Relaxed crystal structures

La4Ti3O8S4 (C2), relaxed in HSE06:
{"group": "C2", "cell": {"a": 18.591, "b": 3.924, "c": 17.828, "beta": 110.49}, "sites": [["La", "4c", 0.0499, 0.004, 0.1842], ["La", "4c", 0.1339, 0.9906, 0.4388], ["La", "4c", 0.188, 0, 0.6769], ["La", "4c", 0.2034, 0.4874, 0.0708], ["Ti", "2a", 0, 0.5784, 0], ["Ti", "2b", 0, 0.3083, 0.5], ["Ti", "4c", 0.0101, 0.5322, 0.6886], ["Ti", "4c", 0.1499, 0.46, 0.8272], ["O", "4c", 0.0057, 0.9851, 0.3105], ["O", "4c", 0.0401, 0.4835, 0.4243], ["O", "4c", 0.0444, 0.4852, 0.8063], ["O", "4c", 0.0641, 0.4962, 0.1032], ["O", "4c", 0.0753, 0.0295, 0.5504], ["O", "4c", 0.114, 0.501, 0.7036], ["O", "4c", 0.1653, 0.0013, 0.8212], ["O", "4c", 0.2156, 0.4901, 0.9338], ["S", "4c", 0.0796, 0.9829, 0.9722], ["S", "4c", 0.1305, 0.4931, 0.3101], ["S", "4c", 0.2128, 0.5027, 0.5648], ["S", "4c", 0.2165, 0.9958, 0.1992]]}

TiGeO4 (Cmmm), relaxed in HSE06:
{"group": "Cmmm", "cell": {"a": 6.368, "b": 6.404, "c": 2.888}, "sites": [["Ti", "2a", 0, 0, 0], ["Ge", "2c", 0.5, 0, 0.5], ["O", "4h", 0.1991, 0, 0.5], ["O", "4i", 0, 0.3101, 0]]}

Ca2Ti3O8 (C2/m), relaxed in HSE06:
{"group": "C2/m", "cell": {"a": 11.143, "b": 6.057, "c": 5.04, "beta": 110.49}, "sites": [["Ca", "4i", 0.275, 0, 0.8379], ["Ti", "2a", 0, 0, 0], ["Ti", "4h", 0, 0.2663, 0.5], ["O", "4i", 0.0987, 0, 0.4044], ["O", "4i", 0.3975, 0, 0.5479], ["O", "8j", 0.1031, 0.2196, 0.8921]]}

CaTi(BO3)2 (R-3), relaxed in HSE06:
{"group": "R-3", "cell": {"a": 4.806, "c": 15.69}, "sites": [["Ca", "3a", 0, 0, 0], ["Ti", "3b", 0, 0, 0.5], ["B", "6c", 0, 0, 0.2377], ["O", "18f", 0.0268, 0.4091, 0.9065]]}

In2Ti2O7 (C2/m), relaxed in HSE06:
{"group": "C2/m", "cell": {"a": 6.465, "b": 9.075, "c": 5.202, "beta": 100.76}, "sites": [["In", "4g", 0, 0.3123, 0], ["Ti", "4i", 0.2494, 0, 0.3976], ["O", "2c", 0, 0, 0.5], ["O", "4i", 0.4288, 0, 0.7257], ["O", "8j", 0.2307, 0.1684, 0.204]]}

In2Ti2O7 (Fd-3m), relaxed in HSE06:
{"group": "Fd-3m", "origin": 2, "cell": {"a": 9.917}, "sites": [["In", "16d", 0.5, 0.5, 0.5], ["Ti", "16c", 0, 0, 0], ["O", "48f", 0.3328, 0.125, 0.125], ["O", "8b", 0.375, 0.375, 0.375]]}

Y2Ti2O7 (Fd-3m), relaxed in HSE06:
{"group": "Fd-3m", "origin": 2, "cell": {"a": 10.065}, "sites": [["Y", "16d", 0.5, 0.5, 0.5], ["Ti", "16c", 0, 0, 0], ["O", "48f", 0.3293, 0.125, 0.125], ["O", "8b", 0.375, 0.375, 0.375]]}
